Relaxed structures: bilayer TiBr2

The layers stand free in vacuum.

One layer alone (2 Br and 1 Ti atoms), relaxed in r2SCAN+rVV10:
3
Lattice="3.8446 0 0 -1.9223 3.3295 0 0 0 25.92" pbc="T T F"
Br 1.922 1.11 14.557
Ti 0 0 16.073
Br 0 2.22 17.591
